Relaxed crystal structures

Mg2ZnO3 (C2/m), relaxed in r2SCAN:
{"group": "C2/m", "cell": {"a": 5.174, "b": 8.958, "c": 5.167, "beta": 109.54}, "sites": [["Zn", "4g", 0, 0.1663, 0], ["Mg", "2b", 0, 0.5, 0], ["Mg", "2c", 0, 0, 0.5], ["Mg", "4h", 0, 0.668, 0.5], ["O", "4i", 0.2559, 0, 0.2543], ["O", "8j", 0.2495, 0.3354, 0.2558]]}

Mg2ZnO3 (Cmcm), relaxed in r2SCAN:
{"group": "Cmcm", "cell": {"a": 4.22, "b": 12.688, "c": 4.219}, "sites": [["Zn", "4c", 0, 0.0838, 0.25], ["Mg", "4c", 0, 0.4176, 0.25], ["Mg", "4c", 0, 0.7491, 0.25], ["O", "4c", 0, 0.2533, 0.25], ["O", "4c", 0, 0.5826, 0.25], ["O", "4c", 0, 0.9144, 0.25]]}

SrCa2O3 (C2/m), relaxed in r2SCAN:
{"group": "C2/m", "cell": {"a": 6.024, "b": 10.438, "c": 6.024, "beta": 109.45}, "sites": [["Sr", "4g", 0, 0.1671, 0], ["Ca", "2b", 0, 0.5, 0], ["Ca", "2c", 0, 0, 0.5], ["Ca", "4h", 0, 0.6642, 0.5], ["O", "4i", 0.2634, 0, 0.2573], ["O", "8j", 0.2484, 0.3387, 0.2608]]}

SrCa2O3 (I4/mmm), relaxed in HSEsol:
{"group": "I4/mmm", "cell": {"a": 3.46, "c": 14.609}, "sites": [["Sr", "2a", 0, 0, 0], ["Ca", "4e", 0, 0, 0.3304], ["O", "2b", 0, 0, 0.5], ["O", "4e", 0, 0, 0.1718]]}

ZnBe2O3 (Cmc21), relaxed in HSEsol:
{"group": "Cmc2_1", "cell": {"a": 8.58, "b": 4.929, "c": 4.551}, "sites": [["Be", "8b", 0.1737, 0.1606, 0.005], ["Zn", "4a", 0, 0.3191, 0.5146], ["O", "4a", 0, 0.286, 0.0809], ["O", "8b", 0.1915, 0.1438, 0.6448]]}

ZnBe2O3 (I-4m2), relaxed in HSEsol:
{"group": "I-4m2", "cell": {"a": 2.802, "c": 12.418}, "sites": [["Zn", "2a", 0, 0, 0], ["Be", "4e", 0, 0, 0.3222], ["O", "4f", 0, 0.5, 0.106], ["O", "2d", 0, 0.5, 0.75]]}

BaCa2O3 (P-3m1), relaxed in r2SCAN:
{"group": "P-3m1", "cell": {"a": 3.546, "c": 8.838}, "sites": [["Ba", "1a", 0, 0, 0], ["Ca", "2d", "1/3", "2/3", 0.6525], ["O", "2d", "1/3", "2/3", 0.1955], ["O", "1b", 0, 0, 0.5]]}
